Relaxed point defects in VMoO5 (Pnma)

Each is one defect in a periodic cell, named by the atoms that it adds and removes. Nearby atoms may have rearranged, and its site needn't be the most stable one. Unless it was free, the lattice is the bulk crystal's, which may come from another functional.

One interstitial He atom (HeMo8O40V8), relaxed in r2SCAN with the lattice free:
57
Lattice="-0.0002 -7.532 0.0001 0.0322 -0.0001 10.2681 -9.7673 0 -20.5669" pbc="T T T"
O -8.307 -6.595 -17.213
O -8.306 -2.821 -17.213
Mo -7.677 -6.591 -15.499
Mo -7.677 -2.825 -15.499
O -9.078 -6.61 -14.594
O -9.078 -2.804 -14.594
O -6.303 -4.706 -12.078
O -6.346 -0.941 -12.12
O -9.076 -4.707 -11.706
O -9.082 -0.941 -11.712
Mo -6.973 -4.706 -10.382
Mo -7 -0.94 -10.423
O -7.561 -6.586 -10.278
O -7.561 -2.828 -10.277
O -5.57 -0.941 -9.565
O -5.58 -4.707 -9.465
O -8.357 -0.941 -8.95
O -8.347 -4.707 -8.924
V -8.794 -6.591 -8.684
V -8.794 -2.825 -8.684
He -6.458 -0.942 -7.429
V -3.889 -6.576 -6.742
V -3.889 -2.839 -6.742
O -5.467 -6.514 -6.48
O -3.382 -4.707 -6.549
O -5.467 -2.901 -6.48
O -3.464 -0.941 -6.509
O -2.643 -6.584 -5.167
O -2.643 -2.83 -5.167
O -7.091 -4.707 -5.109
O -7.057 -0.941 -5.125
O -6.264 -6.589 -3.787
O -4.217 -4.708 -3.786
O -6.264 -2.826 -3.787
O -4.202 -0.941 -3.773
V -5.805 -4.707 -3.559
V -5.797 -0.941 -3.577
V -0.933 -4.707 -1.603
V -0.94 -0.941 -1.611
O -1.378 -6.591 -1.366
O -1.378 -2.824 -1.366
O -4.155 -6.576 -0.862
O -4.155 -2.838 -0.862
O -2.183 -4.707 -0.026
O -2.193 -0.941 -0.039
Mo -2.772 -6.59 0.069
Mo -2.772 -2.827 0.069
O -0.652 -6.589 1.427
O -0.651 -2.825 1.427
O -3.443 -6.598 1.763
O -3.443 -2.817 1.763
O -0.607 -4.707 4.329
O -0.658 -0.942 4.305
Mo -2.021 -4.707 5.213
Mo -2.056 -0.941 5.215
O -1.401 -4.707 6.927
O -1.405 -0.941 6.92
